Relaxed structures from a DFT study of an adlayer of atomic Cl on Hf/N-terminated HfN(100)

They can include metastable forms and reference structures, such as a clean host or a free molecule. Learned potentials proposed many of the starting structures, and made any amorphous part.

A slab (Cl5Hf40N40), relaxed in rev-vdW-DF2 with the first 40 atoms held:
85
Lattice="10.1277 0 0 0 10.1277 0 0 0 22.5" pbc="T T F"
N 0.01 0 6
Hf 5.074 0 6
N 3.048 1.013 6
Hf 8.112 1.013 6
Hf 1.023 2.026 6
N 6.087 2.026 6
Hf 4.061 3.038 6
N 9.125 3.038 6
N 2.035 4.051 6
Hf 7.099 4.051 6
Hf 0.01 5.064 6
N 5.074 5.064 6
Hf 3.048 6.077 6
N 8.112 6.077 6
N 1.023 7.089 6
Hf 6.087 7.089 6
N 4.061 8.102 6
Hf 9.125 8.102 6
Hf 2.035 9.115 6
N 7.099 9.115 6
Hf 0.01 0 8.265
N 5.074 0 8.265
Hf 3.048 1.013 8.265
N 8.112 1.013 8.265
N 1.023 2.026 8.265
Hf 6.087 2.026 8.265
N 4.061 3.038 8.265
Hf 9.125 3.038 8.265
Hf 2.035 4.051 8.265
N 7.099 4.051 8.265
N 0.01 5.064 8.265
Hf 5.074 5.064 8.265
N 3.048 6.077 8.265
Hf 8.112 6.077 8.265
Hf 1.023 7.089 8.265
N 6.087 7.089 8.265
Hf 4.061 8.102 8.265
N 9.125 8.102 8.265
N 2.035 9.115 8.265
Hf 7.099 9.115 8.265
Hf 5.067 0.001 10.502
Hf 8.12 0.973 10.504
Hf 1.04 1.992 10.505
Hf 4.059 3.043 10.502
Hf 7.075 4.06 10.508
Hf 0.021 5.091 10.509
Hf 3.053 6.081 10.505
Hf 6.093 7.091 10.504
Hf 9.137 8.123 10.519
Hf 2.01 9.121 10.518
N 0.009 0.002 10.608
N 3.05 1.01 10.614
N 6.091 2.021 10.582
N 9.126 3.034 10.604
N 2.032 4.047 10.581
N 5.071 5.068 10.602
N 8.116 6.084 10.58
N 1.026 7.094 10.618
N 4.056 8.106 10.598
N 7.097 9.11 10.614
N 5.072 -0.001 12.72
Hf 6.08 2.028 12.714
Hf 9.124 3.036 12.714
N 4.062 3.053 12.732
Hf 2.035 4.059 12.712
N 3.057 6.08 12.745
Hf 8.113 6.066 12.714
N 6.084 7.078 12.735
Hf 4.067 8.102 12.728
N 8.089 1.018 12.758
N 1.036 2.047 12.756
N 7.108 4.04 12.798
N 0.002 5.047 12.784
N 9.119 8.099 12.773
N 2.044 9.116 12.777
Hf 0.005 0.014 12.965
Hf 3.062 1.022 12.972
Hf 5.077 5.063 12.957
Hf 1.024 7.081 12.974
Hf 7.084 9.112 12.972
Cl 10.042 0.296 15.316
Cl 3.403 1.131 15.32
Cl 5.059 5.07 15.339
Cl 1.096 6.883 15.343
Cl 6.757 8.987 15.321

A slab (Cl5Hf40N40), relaxed in rev-vdW-DF2 with the first 40 atoms held:
85
Lattice="10.1277 0 0 0 10.1277 0 0 0 22.5" pbc="T T F"
N 0.01 0 6
Hf 5.074 0 6
N 3.048 1.013 6
Hf 8.112 1.013 6
Hf 1.023 2.026 6
N 6.087 2.026 6
Hf 4.061 3.038 6
N 9.125 3.038 6
N 2.035 4.051 6
Hf 7.099 4.051 6
Hf 0.01 5.064 6
N 5.074 5.064 6
Hf 3.048 6.077 6
N 8.112 6.077 6
N 1.023 7.089 6
Hf 6.087 7.089 6
N 4.061 8.102 6
Hf 9.125 8.102 6
Hf 2.035 9.115 6
N 7.099 9.115 6
Hf 0.01 0 8.265
N 5.074 0 8.265
Hf 3.048 1.013 8.265
N 8.112 1.013 8.265
N 1.023 2.026 8.265
Hf 6.087 2.026 8.265
N 4.061 3.038 8.265
Hf 9.125 3.038 8.265
Hf 2.035 4.051 8.265
N 7.099 4.051 8.265
N 0.01 5.064 8.265
Hf 5.074 5.064 8.265
N 3.048 6.077 8.265
Hf 8.112 6.077 8.265
Hf 1.023 7.089 8.265
N 6.087 7.089 8.265
Hf 4.061 8.102 8.265
N 9.125 8.102 8.265
N 2.035 9.115 8.265
Hf 7.099 9.115 8.265
Hf 5.054 0.009 10.506
Hf 8.15 1.033 10.508
Hf 1.018 2.005 10.517
Hf 4.061 3.038 10.506
Hf 7.104 4.071 10.517
Hf 10.1 5.044 10.508
Hf 3.068 6.068 10.506
Hf 6.098 7.051 10.503
Hf 9.125 8.102 10.49
Hf 2.024 9.154 10.503
N 3.048 1.019 10.609
N 6.097 2.028 10.598
N 9.125 3.038 10.614
N 2.026 4.049 10.598
N 5.074 5.057 10.609
N 8.114 6.079 10.606
N 1.026 7.087 10.604
N 4.061 8.102 10.582
N 7.097 9.117 10.604
N 0.008 10.126 10.606
Hf 6.081 2.019 12.724
N 4.061 3.038 12.734
Hf 2.041 4.058 12.724
Hf 1.016 7.095 12.719
Hf 4.061 8.102 12.706
N 9.125 8.102 12.689
Hf 7.106 9.11 12.719
N 8.101 1.007 12.771
N 1.031 2.023 12.764
N 7.09 4.054 12.764
N 0.021 5.07 12.771
N 3.028 6.09 12.78
N 6.075 7.096 12.762
N 2.047 9.108 12.762
N 5.093 10.114 12.78
Hf 3.061 1.014 12.962
Hf 9.125 3.039 12.979
Hf 5.061 5.063 12.962
Hf 8.116 6.095 12.961
Hf 0.006 10.109 12.961
Cl 3.285 1.092 15.333
Cl 9.125 3.039 15.34
Cl 4.837 4.986 15.333
Cl 8.201 6.481 15.304
Cl 10.049 9.723 15.304

A slab (Cl5Hf40N40), relaxed in rev-vdW-DF2 with the first 40 atoms held:
85
Lattice="10.1277 0 0 0 10.1277 0 0 0 22.5" pbc="T T F"
N 0.01 0 6
Hf 5.074 0 6
N 3.048 1.013 6
Hf 8.112 1.013 6
Hf 1.023 2.026 6
N 6.087 2.026 6
Hf 4.061 3.038 6
N 9.125 3.038 6
N 2.035 4.051 6
Hf 7.099 4.051 6
Hf 0.01 5.064 6
N 5.074 5.064 6
Hf 3.048 6.077 6
N 8.112 6.077 6
N 1.023 7.089 6
Hf 6.087 7.089 6
N 4.061 8.102 6
Hf 9.125 8.102 6
Hf 2.035 9.115 6
N 7.099 9.115 6
Hf 0.01 0 8.265
N 5.074 0 8.265
Hf 3.048 1.013 8.265
N 8.112 1.013 8.265
N 1.023 2.026 8.265
Hf 6.087 2.026 8.265
N 4.061 3.038 8.265
Hf 9.125 3.038 8.265
Hf 2.035 4.051 8.265
N 7.099 4.051 8.265
N 0.01 5.064 8.265
Hf 5.074 5.064 8.265
N 3.048 6.077 8.265
Hf 8.112 6.077 8.265
Hf 1.023 7.089 8.265
N 6.087 7.089 8.265
Hf 4.061 8.102 8.265
N 9.125 8.102 8.265
N 2.035 9.115 8.265
Hf 7.099 9.115 8.265
Hf 8.126 0.979 10.509
Hf 1.036 1.994 10.507
Hf 4.06 3.036 10.498
Hf 7.082 4.083 10.507
Hf 10.117 5.076 10.503
Hf 3.076 6.07 10.506
Hf 6.117 7.079 10.514
Hf 9.099 8.115 10.514
Hf 2.018 9.149 10.509
Hf 5.072 10.123 10.498
N 3.053 1.014 10.605
N 6.095 2.026 10.601
N 9.121 3.033 10.601
N 2.029 4.048 10.585
N 5.075 5.065 10.605
N 8.117 6.08 10.611
N 1.024 7.097 10.603
N 4.063 8.102 10.599
N 7.092 9.113 10.617
N 0.007 10.124 10.607
N 5.064 0.003 12.706
Hf 6.078 2.022 12.724
N 4.064 3.041 12.719
Hf 9.128 3.045 12.718
Hf 2.045 4.057 12.709
Hf 1.022 7.084 12.721
Hf 4.062 8.102 12.724
N 8.104 1.026 12.772
N 1.028 2.04 12.772
N 7.096 4.035 12.776
N 0.036 5.05 12.759
N 3.035 6.091 12.782
N 6.087 7.079 12.757
N 9.12 8.103 12.754
N 2.045 9.108 12.777
Hf 0.008 0.003 12.966
Hf 3.062 1.017 12.96
Hf 5.066 5.061 12.96
Hf 8.127 6.067 12.962
Hf 7.081 9.12 12.978
Cl 3.388 1.145 15.312
Cl 4.843 4.988 15.33
Cl 8.437 5.928 15.322
Cl 6.676 9.196 15.313
Cl 0.003 10.114 15.333

A slab (Cl7Hf40N40), relaxed in rev-vdW-DF2 with the first 40 atoms held:
87
Lattice="10.1277 0 0 0 10.1277 0 0 0 22.5" pbc="T T F"
N 0.01 0 6
Hf 5.074 0 6
N 3.048 1.013 6
Hf 8.112 1.013 6
Hf 1.023 2.026 6
N 6.087 2.026 6
Hf 4.061 3.038 6
N 9.125 3.038 6
N 2.035 4.051 6
Hf 7.099 4.051 6
Hf 0.01 5.064 6
N 5.074 5.064 6
Hf 3.048 6.077 6
N 8.112 6.077 6
N 1.023 7.089 6
Hf 6.087 7.089 6
N 4.061 8.102 6
Hf 9.125 8.102 6
Hf 2.035 9.115 6
N 7.099 9.115 6
Hf 0.01 0 8.265
N 5.074 0 8.265
Hf 3.048 1.013 8.265
N 8.112 1.013 8.265
N 1.023 2.026 8.265
Hf 6.087 2.026 8.265
N 4.061 3.038 8.265
Hf 9.125 3.038 8.265
Hf 2.035 4.051 8.265
N 7.099 4.051 8.265
N 0.01 5.064 8.265
Hf 5.074 5.064 8.265
N 3.048 6.077 8.265
Hf 8.112 6.077 8.265
Hf 1.023 7.089 8.265
N 6.087 7.089 8.265
Hf 4.061 8.102 8.265
N 9.125 8.102 8.265
N 2.035 9.115 8.265
Hf 7.099 9.115 8.265
Hf 5.069 0.004 10.513
Hf 8.112 0.994 10.501
Hf 1.025 2.01 10.503
Hf 4.045 3.021 10.501
Hf 7.091 4.052 10.483
Hf 0.024 5.09 10.491
Hf 3.035 6.088 10.498
Hf 6.104 7.113 10.5
Hf 9.145 8.104 10.511
Hf 2.024 9.104 10.512
N 6.081 2.024 10.612
N 9.123 3.044 10.602
N 2.033 4.053 10.613
N 5.069 5.069 10.624
N 8.116 6.075 10.613
N 1.027 7.088 10.6
N 4.068 8.103 10.624
N 3.04 1.004 10.662
N 7.105 9.12 10.663
N 0.01 10.126 10.681
N 8.117 1.073 12.69
N 0.972 2.065 12.688
N 4.048 3.033 12.729
Hf 9.114 3.044 12.705
N 7.094 4.045 12.7
N 0.005 5.054 12.735
Hf 5.084 5.065 12.734
N 3.068 6.074 12.736
N 6.109 7.095 12.716
N 9.145 8.064 12.687
N 2.047 9.071 12.685
N 5.072 0.015 12.762
Hf 2.997 0.996 12.891
Hf 6.066 2.037 12.947
Hf 1.03 7.091 12.947
Hf 7.137 9.13 12.9
Hf 2.038 4.051 12.956
Hf 8.108 6.074 12.958
Hf 4.084 8.099 12.965
Hf 0.005 10.119 13.13
Cl 1.646 0.561 15.084
Cl 8.43 9.604 15.089
Cl 5.994 2.198 15.309
Cl 2.183 3.982 15.308
Cl 7.783 5.845 15.294
Cl 0.952 7.256 15.283
Cl 4.449 8.105 15.304

A slab (Cl7Hf40N40), relaxed in rev-vdW-DF2 with the first 40 atoms held:
87
Lattice="10.1277 0 0 0 10.1277 0 0 0 22.5" pbc="T T F"
N 0.01 0 6
Hf 5.074 0 6
N 3.048 1.013 6
Hf 8.112 1.013 6
Hf 1.023 2.026 6
N 6.087 2.026 6
Hf 4.061 3.038 6
N 9.125 3.038 6
N 2.035 4.051 6
Hf 7.099 4.051 6
Hf 0.01 5.064 6
N 5.074 5.064 6
Hf 3.048 6.077 6
N 8.112 6.077 6
N 1.023 7.089 6
Hf 6.087 7.089 6
N 4.061 8.102 6
Hf 9.125 8.102 6
Hf 2.035 9.115 6
N 7.099 9.115 6
Hf 0.01 0 8.265
N 5.074 0 8.265
Hf 3.048 1.013 8.265
N 8.112 1.013 8.265
N 1.023 2.026 8.265
Hf 6.087 2.026 8.265
N 4.061 3.038 8.265
Hf 9.125 3.038 8.265
Hf 2.035 4.051 8.265
N 7.099 4.051 8.265
N 0.01 5.064 8.265
Hf 5.074 5.064 8.265
N 3.048 6.077 8.265
Hf 8.112 6.077 8.265
Hf 1.023 7.089 8.265
N 6.087 7.089 8.265
Hf 4.061 8.102 8.265
N 9.125 8.102 8.265
N 2.035 9.115 8.265
Hf 7.099 9.115 8.265
Hf 8.114 1.02 10.513
Hf 0.991 1.994 10.496
Hf 4.071 3.006 10.495
Hf 7.119 4.038 10.492
Hf 10.107 5.079 10.488
Hf 3.043 6.115 10.488
Hf 6.107 7.112 10.498
Hf 9.147 8.108 10.514
Hf 2.028 9.107 10.515
Hf 5.074 10.124 10.513
N 6.082 2.023 10.619
N 9.124 3.042 10.598
N 2.031 4.052 10.621
N 5.076 5.064 10.624
N 8.111 6.079 10.614
N 1.026 7.084 10.601
N 4.068 8.105 10.621
N 3.042 1.006 10.657
N 7.112 9.122 10.681
N 0.006 10.125 10.692
N 5.077 0.004 12.749
N 8.104 1.066 12.689
N 0.999 2.057 12.667
Hf 2.022 4.049 12.713
N 7.091 4.047 12.72
N 0.006 5.064 12.712
Hf 5.08 5.066 12.725
N 3.068 6.056 12.746
N 6.099 7.099 12.695
N 9.158 8.061 12.69
N 2.036 9.065 12.696
N 4.024 3.049 12.764
Hf 3.014 1.004 12.896
Hf 9.122 3.042 12.938
Hf 1.027 7.081 12.945
Hf 7.146 9.131 12.922
Hf 6.07 2.032 12.955
Hf 8.102 6.078 12.962
Hf 4.09 8.097 12.957
Hf 0.018 0.008 13.114
Cl 1.819 0.623 15.095
Cl 8.518 9.596 15.087
Cl 5.826 2.07 15.312
Cl 9.402 3 15.28
Cl 7.659 6.091 15.282
Cl 1.049 6.975 15.3
Cl 4.476 8.114 15.296

A slab (Cl7Hf40N40), relaxed in rev-vdW-DF2 with the first 40 atoms held:
87
Lattice="10.1277 0 0 0 10.1277 0 0 0 22.5" pbc="T T F"
N 0.01 0 6
Hf 5.074 0 6
N 3.048 1.013 6
Hf 8.112 1.013 6
Hf 1.023 2.026 6
N 6.087 2.026 6
Hf 4.061 3.038 6
N 9.125 3.038 6
N 2.035 4.051 6
Hf 7.099 4.051 6
Hf 0.01 5.064 6
N 5.074 5.064 6
Hf 3.048 6.077 6
N 8.112 6.077 6
N 1.023 7.089 6
Hf 6.087 7.089 6
N 4.061 8.102 6
Hf 9.125 8.102 6
Hf 2.035 9.115 6
N 7.099 9.115 6
Hf 0.01 0 8.265
N 5.074 0 8.265
Hf 3.048 1.013 8.265
N 8.112 1.013 8.265
N 1.023 2.026 8.265
Hf 6.087 2.026 8.265
N 4.061 3.038 8.265
Hf 9.125 3.038 8.265
Hf 2.035 4.051 8.265
N 7.099 4.051 8.265
N 0.01 5.064 8.265
Hf 5.074 5.064 8.265
N 3.048 6.077 8.265
Hf 8.112 6.077 8.265
Hf 1.023 7.089 8.265
N 6.087 7.089 8.265
Hf 4.061 8.102 8.265
N 9.125 8.102 8.265
N 2.035 9.115 8.265
Hf 7.099 9.115 8.265
Hf 8.095 0.989 10.5
Hf 1.036 2.014 10.498
Hf 4.047 3.012 10.491
Hf 7.107 4.05 10.483
Hf 0.026 5.081 10.501
Hf 3.046 6.093 10.502
Hf 6.087 7.108 10.501
Hf 9.13 8.098 10.512
Hf 2.046 9.126 10.512
Hf 5.054 10.126 10.511
N 0.003 -0.001 10.623
N 3.044 1.015 10.6
N 6.083 2.027 10.612
N 9.13 3.033 10.624
N 2.038 4.049 10.612
N 5.076 5.058 10.602
N 8.118 6.078 10.612
N 1.031 7.098 10.662
N 4.061 8.104 10.681
N 7.094 9.11 10.663
N 5.054 0.037 12.686
N 8.09 1.008 12.716
N 1.003 2.028 12.737
N 4.066 3.048 12.735
Hf 9.115 3.037 12.734
N 7.105 4.056 12.7
N 0.023 5.069 12.73
Hf 5.084 5.059 12.705
N 3.099 6.038 12.688
N 6.082 7.029 12.69
N 2.024 9.159 12.684
N 9.127 8.086 12.762
Hf 3.041 1.011 12.947
Hf 8.133 6.064 12.947
Hf 1.075 7.106 12.891
Hf 7.061 9.099 12.901
Hf 10.115 0.003 12.965
Hf 6.091 2.029 12.959
Hf 2.033 4.05 12.957
Hf 4.065 8.111 13.128
Cl 2.42 7.54 15.084
Cl 5.769 8.626 15.09
Cl 3.119 0.842 15.283
Cl 6.411 2.257 15.294
Cl 1.897 4.119 15.309
Cl 8.198 5.903 15.31
Cl 9.751 10.124 15.305

A slab (Cl7Hf40N40), relaxed in rev-vdW-DF2 with the first 40 atoms held:
87
Lattice="10.1277 0 0 0 10.1277 0 0 0 22.5" pbc="T T F"
N 0.01 0 6
Hf 5.074 0 6
N 3.048 1.013 6
Hf 8.112 1.013 6
Hf 1.023 2.026 6
N 6.087 2.026 6
Hf 4.061 3.038 6
N 9.125 3.038 6
N 2.035 4.051 6
Hf 7.099 4.051 6
Hf 0.01 5.064 6
N 5.074 5.064 6
Hf 3.048 6.077 6
N 8.112 6.077 6
N 1.023 7.089 6
Hf 6.087 7.089 6
N 4.061 8.102 6
Hf 9.125 8.102 6
Hf 2.035 9.115 6
N 7.099 9.115 6
Hf 0.01 0 8.265
N 5.074 0 8.265
Hf 3.048 1.013 8.265
N 8.112 1.013 8.265
N 1.023 2.026 8.265
Hf 6.087 2.026 8.265
N 4.061 3.038 8.265
Hf 9.125 3.038 8.265
Hf 2.035 4.051 8.265
N 7.099 4.051 8.265
N 0.01 5.064 8.265
Hf 5.074 5.064 8.265
N 3.048 6.077 8.265
Hf 8.112 6.077 8.265
Hf 1.023 7.089 8.265
N 6.087 7.089 8.265
Hf 4.061 8.102 8.265
N 9.125 8.102 8.265
N 2.035 9.115 8.265
Hf 7.099 9.115 8.265
Hf 5.077 0.014 10.512
Hf 8.083 0.981 10.497
Hf 1.041 2.02 10.503
Hf 4.04 3.014 10.496
Hf 7.099 4.051 10.478
Hf 0.031 5.089 10.496
Hf 3.03 6.083 10.503
Hf 6.116 7.121 10.497
Hf 9.122 8.088 10.512
Hf 2.036 9.115 10.509
N 3.042 1.008 10.62
N 6.08 2.033 10.597
N 9.126 3.036 10.618
N 2.035 4.051 10.619
N 5.073 5.067 10.618
N 8.119 6.07 10.597
N 1.029 7.094 10.62
N 4.069 8.106 10.673
N 7.099 9.115 10.686
N 0.003 10.124 10.673
N 5.077 0.055 12.698
N 8.079 1.058 12.673
N 4.056 3.046 12.733
Hf 9.111 3.038 12.718
N 7.099 4.051 12.692
N 0.015 5.056 12.733
Hf 5.088 5.064 12.718
N 6.119 7.045 12.673
N 9.122 8.048 12.698
N 2.035 9.115 12.707
N 0.984 2.018 12.758
N 3.087 6.085 12.758
Hf 6.08 2.036 12.936
Hf 8.119 6.066 12.936
Hf 4.099 8.118 12.906
Hf 10.099 10.112 12.906
Hf 3.027 1.001 12.965
Hf 2.035 4.051 12.966
Hf 1.044 7.101 12.965
Hf 7.099 9.115 13.098
Cl 5.439 8.484 15.083
Cl 8.761 9.746 15.083
Cl 2.8 0.698 15.293
Cl 6.221 2.218 15.292
Cl 2.034 4.05 15.319
Cl 7.978 5.884 15.292
Cl 1.271 7.404 15.293

A slab (Cl8Hf40N40), relaxed in rev-vdW-DF2 with the first 40 atoms held:
88
Lattice="10.1277 0 0 0 10.1277 0 0 0 22.5" pbc="T T F"
N 0.01 0 6
Hf 5.074 0 6
N 3.048 1.013 6
Hf 8.112 1.013 6
Hf 1.023 2.026 6
N 6.087 2.026 6
Hf 4.061 3.038 6
N 9.125 3.038 6
N 2.035 4.051 6
Hf 7.099 4.051 6
Hf 0.01 5.064 6
N 5.074 5.064 6
Hf 3.048 6.077 6
N 8.112 6.077 6
N 1.023 7.089 6
Hf 6.087 7.089 6
N 4.061 8.102 6
Hf 9.125 8.102 6
Hf 2.035 9.115 6
N 7.099 9.115 6
Hf 0.01 0 8.265
N 5.074 0 8.265
Hf 3.048 1.013 8.265
N 8.112 1.013 8.265
N 1.023 2.026 8.265
Hf 6.087 2.026 8.265
N 4.061 3.038 8.265
Hf 9.125 3.038 8.265
Hf 2.035 4.051 8.265
N 7.099 4.051 8.265
N 0.01 5.064 8.265
Hf 5.074 5.064 8.265
N 3.048 6.077 8.265
Hf 8.112 6.077 8.265
Hf 1.023 7.089 8.265
N 6.087 7.089 8.265
Hf 4.061 8.102 8.265
N 9.125 8.102 8.265
N 2.035 9.115 8.265
Hf 7.099 9.115 8.265
Hf 5.091 0.01 10.506
Hf 8.101 1.005 10.507
Hf 1.034 2.033 10.507
Hf 4.044 3.028 10.506
Hf 7.1 4.051 10.5
Hf 0.027 5.074 10.506
Hf 3.037 6.07 10.507
Hf 6.098 7.097 10.507
Hf 9.108 8.092 10.506
Hf 2.036 9.115 10.5
N 3.048 1.005 10.6
N 6.087 2.034 10.6
N 8.112 6.069 10.6
N 1.023 7.097 10.6
N 9.13 3.044 10.662
N 2.036 4.051 10.693
N 5.069 5.058 10.662
N 4.066 8.108 10.662
N 7.099 9.115 10.693
N 0.006 10.122 10.662
N 5.085 0.045 12.681
N 8.104 1.059 12.678
N 1.031 1.979 12.678
N 4.05 2.993 12.681
N 7.099 4.051 12.724
N 0.021 5.109 12.681
N 3.04 6.123 12.678
N 6.095 7.043 12.678
N 9.114 8.057 12.681
N 2.036 9.115 12.724
Hf 3.039 1.011 12.929
Hf 6.096 2.028 12.93
Hf 9.156 3.05 12.895
Hf 5.042 5.052 12.895
Hf 8.102 6.075 12.929
Hf 1.032 7.092 12.929
Hf 4.093 8.114 12.895
Hf 10.106 10.116 12.895
Hf 2.035 4.051 13.108
Hf 7.099 9.115 13.109
Cl 0.31 3.452 15.082
Cl 3.762 4.652 15.082
Cl 5.374 8.515 15.082
Cl 8.826 9.716 15.082
Cl 2.813 0.964 15.278
Cl 6.323 2.075 15.279
Cl 7.877 6.028 15.279
Cl 1.259 7.139 15.279

A slab (Cl8Hf40N40), relaxed in rev-vdW-DF2 with the first 40 atoms held:
88
Lattice="10.1277 0 0 0 10.1277 0 0 0 22.5" pbc="T T F"
N 0.01 0 6
Hf 5.074 0 6
N 3.048 1.013 6
Hf 8.112 1.013 6
Hf 1.023 2.026 6
N 6.087 2.026 6
Hf 4.061 3.038 6
N 9.125 3.038 6
N 2.035 4.051 6
Hf 7.099 4.051 6
Hf 0.01 5.064 6
N 5.074 5.064 6
Hf 3.048 6.077 6
N 8.112 6.077 6
N 1.023 7.089 6
Hf 6.087 7.089 6
N 4.061 8.102 6
Hf 9.125 8.102 6
Hf 2.035 9.115 6
N 7.099 9.115 6
Hf 0.01 0 8.265
N 5.074 0 8.265
Hf 3.048 1.013 8.265
N 8.112 1.013 8.265
N 1.023 2.026 8.265
Hf 6.087 2.026 8.265
N 4.061 3.038 8.265
Hf 9.125 3.038 8.265
Hf 2.035 4.051 8.265
N 7.099 4.051 8.265
N 0.01 5.064 8.265
Hf 5.074 5.064 8.265
N 3.048 6.077 8.265
Hf 8.112 6.077 8.265
Hf 1.023 7.089 8.265
N 6.087 7.089 8.265
Hf 4.061 8.102 8.265
N 9.125 8.102 8.265
N 2.035 9.115 8.265
Hf 7.099 9.115 8.265
Hf 5.074 0 10.507
Hf 8.125 1.014 10.511
Hf 1.004 2.021 10.512
Hf 4.045 3.017 10.494
Hf 7.12 4.037 10.492
Hf 0.01 5.064 10.502
Hf 3.028 6.091 10.492
Hf 6.103 7.11 10.494
Hf 9.144 8.106 10.512
Hf 2.023 9.114 10.511
N 6.083 2.024 10.615
N 9.124 3.042 10.602
N 2.034 4.054 10.62
N 5.074 5.064 10.644
N 8.114 6.074 10.62
N 1.024 7.085 10.602
N 4.065 8.104 10.615
N 0.01 0 10.682
N 3.04 1.007 10.673
N 7.107 9.121 10.673
N 5.074 0 12.736
N 8.107 1.05 12.68
N 1 2.055 12.682
N 4.052 3.032 12.693
N 7.083 4.044 12.717
N 0.01 5.064 12.735
Hf 5.074 5.064 12.749
N 3.065 6.084 12.717
N 6.095 7.096 12.693
N 9.148 8.073 12.683
N 2.04 9.078 12.68
Hf 3.01 1 12.921
Hf 9.122 3.035 12.946
Hf 1.026 7.093 12.946
Hf 7.138 9.128 12.921
Hf 6.063 2.031 12.952
Hf 2.046 4.052 12.965
Hf 8.102 6.076 12.965
Hf 4.085 8.097 12.952
Hf 0.01 0 13.166
Cl 1.729 0.551 15.098
Cl 8.419 9.577 15.098
Cl 5.693 2.017 15.288
Cl 9.204 2.875 15.282
Cl 2.497 4.067 15.281
Cl 7.651 6.061 15.281
Cl 0.944 7.253 15.282
Cl 4.455 8.111 15.288

A slab (Cl8Hf40N40), relaxed in rev-vdW-DF2 with the first 40 atoms held:
88
Lattice="10.1277 0 0 0 10.1277 0 0 0 22.5" pbc="T T F"
N 0.01 0 6
Hf 5.074 0 6
N 3.048 1.013 6
Hf 8.112 1.013 6
Hf 1.023 2.026 6
N 6.087 2.026 6
Hf 4.061 3.038 6
N 9.125 3.038 6
N 2.035 4.051 6
Hf 7.099 4.051 6
Hf 0.01 5.064 6
N 5.074 5.064 6
Hf 3.048 6.077 6
N 8.112 6.077 6
N 1.023 7.089 6
Hf 6.087 7.089 6
N 4.061 8.102 6
Hf 9.125 8.102 6
Hf 2.035 9.115 6
N 7.099 9.115 6
Hf 0.01 0 8.265
N 5.074 0 8.265
Hf 3.048 1.013 8.265
N 8.112 1.013 8.265
N 1.023 2.026 8.265
Hf 6.087 2.026 8.265
N 4.061 3.038 8.265
Hf 9.125 3.038 8.265
Hf 2.035 4.051 8.265
N 7.099 4.051 8.265
N 0.01 5.064 8.265
Hf 5.074 5.064 8.265
N 3.048 6.077 8.265
Hf 8.112 6.077 8.265
Hf 1.023 7.089 8.265
N 6.087 7.089 8.265
Hf 4.061 8.102 8.265
N 9.125 8.102 8.265
N 2.035 9.115 8.265
Hf 7.099 9.115 8.265
Hf 8.127 1.019 10.511
Hf 1.005 2.018 10.506
Hf 4.065 3.022 10.496
Hf 7.1 4.045 10.505
Hf 0.001 5.07 10.501
Hf 3.045 6.099 10.494
Hf 6.094 7.089 10.508
Hf 9.136 8.107 10.512
Hf 2.02 9.11 10.505
Hf 5.081 10.123 10.503
N 3.042 1.002 10.65
N 6.09 2.021 10.606
N 9.121 3.046 10.608
N 8.113 6.073 10.626
N 1.019 7.086 10.592
N 4.067 8.109 10.607
N 0.012 0.002 10.685
N 2.039 4.057 10.666
N 5.067 5.06 10.687
N 7.105 9.117 10.683
N 8.12 1.055 12.683
N 1.014 2.067 12.678
N 4.064 2.965 12.661
N 7.075 4.045 12.733
N 0.019 5.066 12.731
N 3.041 6.14 12.659
N 6.085 7.088 12.703
N 9.143 8.071 12.682
N 2.032 9.078 12.678
N 5.078 10.126 12.723
Hf 3.024 1.001 12.892
Hf 6.072 2.021 12.945
Hf 9.136 3.043 12.94
Hf 2.057 4.061 12.894
Hf 5.031 5.048 12.9
Hf 1.025 7.095 12.934
Hf 4.079 8.099 12.944
Hf 7.146 9.129 12.925
Hf 8.087 6.072 12.964
Hf 0.02 0.008 13.139
Cl 3.436 4.497 15.03
Cl 1.81 0.614 15.089
Cl 8.507 9.592 15.094
Cl 5.872 1.943 15.291
Cl 9.405 2.989 15.28
Cl 7.622 6.075 15.283
Cl 0.985 7.143 15.281
Cl 4.473 8.159 15.276

A slab (Cl8Hf40N40), relaxed in rev-vdW-DF2 with the first 40 atoms held:
88
Lattice="10.1277 0 0 0 10.1277 0 0 0 22.5" pbc="T T F"
N 0.01 0 6
Hf 5.074 0 6
N 3.048 1.013 6
Hf 8.112 1.013 6
Hf 1.023 2.026 6
N 6.087 2.026 6
Hf 4.061 3.038 6
N 9.125 3.038 6
N 2.035 4.051 6
Hf 7.099 4.051 6
Hf 0.01 5.064 6
N 5.074 5.064 6
Hf 3.048 6.077 6
N 8.112 6.077 6
N 1.023 7.089 6
Hf 6.087 7.089 6
N 4.061 8.102 6
Hf 9.125 8.102 6
Hf 2.035 9.115 6
N 7.099 9.115 6
Hf 0.01 0 8.265
N 5.074 0 8.265
Hf 3.048 1.013 8.265
N 8.112 1.013 8.265
N 1.023 2.026 8.265
Hf 6.087 2.026 8.265
N 4.061 3.038 8.265
Hf 9.125 3.038 8.265
Hf 2.035 4.051 8.265
N 7.099 4.051 8.265
N 0.01 5.064 8.265
Hf 5.074 5.064 8.265
N 3.048 6.077 8.265
Hf 8.112 6.077 8.265
Hf 1.023 7.089 8.265
N 6.087 7.089 8.265
Hf 4.061 8.102 8.265
N 9.125 8.102 8.265
N 2.035 9.115 8.265
Hf 7.099 9.115 8.265
Hf 5.074 0 10.503
Hf 8.092 1.027 10.492
Hf 1.039 2.046 10.495
Hf 4.08 3.043 10.512
Hf 7.087 4.05 10.511
Hf 0.01 5.064 10.507
Hf 3.061 6.078 10.511
Hf 6.068 7.085 10.512
Hf 9.108 8.081 10.495
Hf 2.056 9.101 10.492
N 0.01 0 10.644
N 3.05 1.01 10.62
N 6.088 2.022 10.602
N 9.129 3.04 10.615
N 1.019 7.088 10.616
N 4.06 8.106 10.602
N 7.097 9.118 10.62
N 2.044 4.057 10.673
N 5.074 5.064 10.681
N 8.104 6.071 10.673
Hf 0.01 0 12.749
N 5.074 0 12.735
N 8.129 1.02 12.717
N 1.032 2.032 12.693
N 4.084 3.009 12.683
N 7.104 4.014 12.68
N 0.01 5.064 12.736
N 3.043 6.114 12.68
N 6.064 7.119 12.683
N 9.116 8.096 12.693
N 2.019 9.108 12.717
Hf 6.09 2.03 12.946
Hf 2.075 4.064 12.922
Hf 8.073 6.064 12.922
Hf 4.058 8.098 12.945
Hf 3.038 1.011 12.966
Hf 9.149 3.033 12.952
Hf 0.999 7.094 12.952
Hf 7.109 9.116 12.966
Hf 5.074 5.064 13.167
Cl 3.356 4.514 15.098
Cl 6.793 5.615 15.099
Cl 2.588 0.999 15.281
Cl 6.006 2.188 15.281
Cl 9.515 3.045 15.288
Cl 0.63 7.081 15.288
Cl 4.14 7.94 15.281
Cl 7.559 9.13 15.281
